Relaxed structures: Fm-3m HfC(100) on P63/mmc Hf(0001)

5 cells of HfC(100) on 6 of Hf(0001), with [011] along [11-20]; the film is strained by +1.0% and −2.8% in the plane and +0.5% along its normal. The learned potential PET-MAD placed the film on the substrate, for up to three pairs of terminations. DFT then relaxed up to 6 Å on each side of the interface, with the rest of the substrate held and the rest of the film rigid, and the same atoms of each slab alone.

The interface (25 C and 55 Hf atoms), relaxed in r2SCAN+rVV10:
80
Lattice="3.1827 0 0 0 16.5379 0 0 0 35.84" pbc="T T F"
Hf 1.588 0.919 7.064
Hf 3.179 3.675 7.064
Hf 1.588 6.431 7.064
Hf 3.179 9.188 7.064
Hf 1.588 11.944 7.064
Hf 3.179 14.7 7.064
Hf 3.182 1.836 9.485
Hf 1.591 4.592 9.485
Hf 3.182 7.349 9.485
Hf 1.591 10.105 9.485
Hf 3.182 12.861 9.485
Hf 1.591 15.618 9.485
Hf 1.591 0.919 12.047
Hf 0 3.675 12.047
Hf 1.591 6.431 12.047
Hf 0 9.188 12.047
Hf 1.591 11.944 12.047
Hf 0 14.7 12.047
Hf 1.593 15.625 14.441
Hf 0.001 12.836 14.476
Hf 0 1.807 14.574
Hf 1.592 4.59 14.65
Hf 0 7.38 14.615
Hf 1.593 10.133 14.592
Hf 0.003 14.711 16.857
Hf 1.592 0.658 16.98
Hf 1.593 12.281 16.995
Hf 1.591 6.525 17.098
Hf 0.004 3.393 17.213
Hf 0.003 9.307 17.195
C 0.004 13.034 18.845
C 0.005 16.354 18.864
C 0.006 6.442 19.256
Hf 1.596 14.711 19.427
C 0.006 3.173 19.505
C 0.006 9.698 19.498
Hf 1.598 1.581 19.614
Hf 1.598 4.806 19.638
Hf 1.597 11.281 19.597
Hf 1.598 8.071 19.672
C 1.597 14.704 21.703
C 1.598 1.461 21.795
C 1.598 4.799 21.839
C 1.598 11.416 21.789
Hf 0.006 3.141 21.873
Hf 0.006 6.434 21.916
C 1.598 8.08 21.854
Hf 0.006 9.741 21.879
Hf 0.006 13.058 21.876
Hf 0.006 16.353 21.88
Hf 1.598 1.477 24.16
C 0.006 3.131 24.16
Hf 1.598 4.784 24.16
C 0.006 6.438 24.16
Hf 1.598 8.092 24.16
C 0.006 9.746 24.16
Hf 1.598 11.4 24.16
C 0.006 13.053 24.16
Hf 1.598 14.707 24.16
C 0.006 16.361 24.16
Hf 0.006 3.131 26.441
Hf 0.006 6.438 26.441
Hf 0.006 9.746 26.441
Hf 0.006 13.053 26.441
Hf 0.006 16.361 26.441
C 1.596 1.474 26.498
C 1.596 4.782 26.498
C 1.596 8.09 26.498
C 1.596 11.397 26.498
C 1.596 14.705 26.498
Hf 1.597 1.476 28.707
Hf 1.597 4.784 28.707
Hf 1.597 8.091 28.707
Hf 1.597 11.399 28.707
Hf 1.597 14.707 28.707
C 0.004 3.127 28.791
C 0.004 6.435 28.791
C 0.004 9.743 28.791
C 0.004 13.05 28.791
C 0.004 16.358 28.791

The strained slab of Fm-3m HfC(100) alone (25 C and 25 Hf atoms), relaxed in r2SCAN+rVV10:
50
Lattice="3.1827 0 0 0 16.5379 0 0 0 22.4" pbc="T T F"
Hf 1.602 1.488 6.63
C 0.011 3.141 6.554
Hf 1.602 4.795 6.63
C 0.011 6.448 6.554
Hf 1.602 8.103 6.63
C 0.011 9.756 6.554
Hf 1.602 11.411 6.63
C 0.011 13.064 6.554
Hf 1.602 14.718 6.63
C 0.011 16.371 6.554
C 1.602 1.488 8.864
Hf 0.011 3.141 8.894
C 1.602 4.795 8.864
Hf 0.011 6.449 8.894
C 1.602 8.103 8.864
Hf 0.011 9.757 8.894
C 1.602 11.41 8.864
Hf 0.011 13.064 8.894
C 1.602 14.718 8.864
Hf 0.011 16.372 8.894
Hf 1.602 1.488 11.201
C 0.011 3.141 11.201
Hf 1.602 4.795 11.201
C 0.011 6.449 11.201
Hf 1.602 8.103 11.201
C 0.011 9.757 11.201
Hf 1.602 11.41 11.201
C 0.011 13.064 11.201
Hf 1.602 14.718 11.201
C 0.011 16.372 11.201
C 1.6 1.485 13.539
Hf 0.011 3.141 13.482
C 1.6 4.793 13.539
Hf 0.011 6.449 13.482
C 1.6 8.101 13.539
Hf 0.011 9.757 13.482
C 1.6 11.408 13.539
Hf 0.011 13.064 13.482
C 1.6 14.716 13.539
Hf 0.011 16.372 13.482
Hf 1.602 1.487 15.747
Hf 1.602 4.795 15.747
Hf 1.602 8.102 15.747
Hf 1.602 11.41 15.747
Hf 1.602 14.717 15.747
C 0.009 3.138 15.831
C 0.009 6.446 15.831
C 0.009 9.753 15.831
C 0.009 13.061 15.831
C 0.009 16.369 15.831
